Relaxed crystal structures

KIO2F2 (Pca21), relaxed in r2SCAN:
{"group": "Pca2_1", "cell": {"a": 8.296, "b": 6.076, "c": 8.319}, "sites": [["K", "4a", 0.2108, 0.0374, 0], ["I", "4a", -0.003, 0.4319, 0.2838], ["O", "4a", 0.0433, 0.6527, 0.9853], ["O", "4a", 0.2002, 0.3386, 0.2606], ["F", "4a", 0.0692, 0.7278, 0.3635], ["F", "4a", 0.0794, 0.8706, 0.7069]]}

KIF4 (I4/mcm), relaxed in r2SCAN:
{"group": "I4/mcm", "cell": {"a": 6.338, "c": 11.369}, "sites": [["K", "4a", 0, 0, 0.25], ["I", "4d", 0, 0.5, 0], ["F", "16l", 0.1593, 0.6593, 0.1284]]}
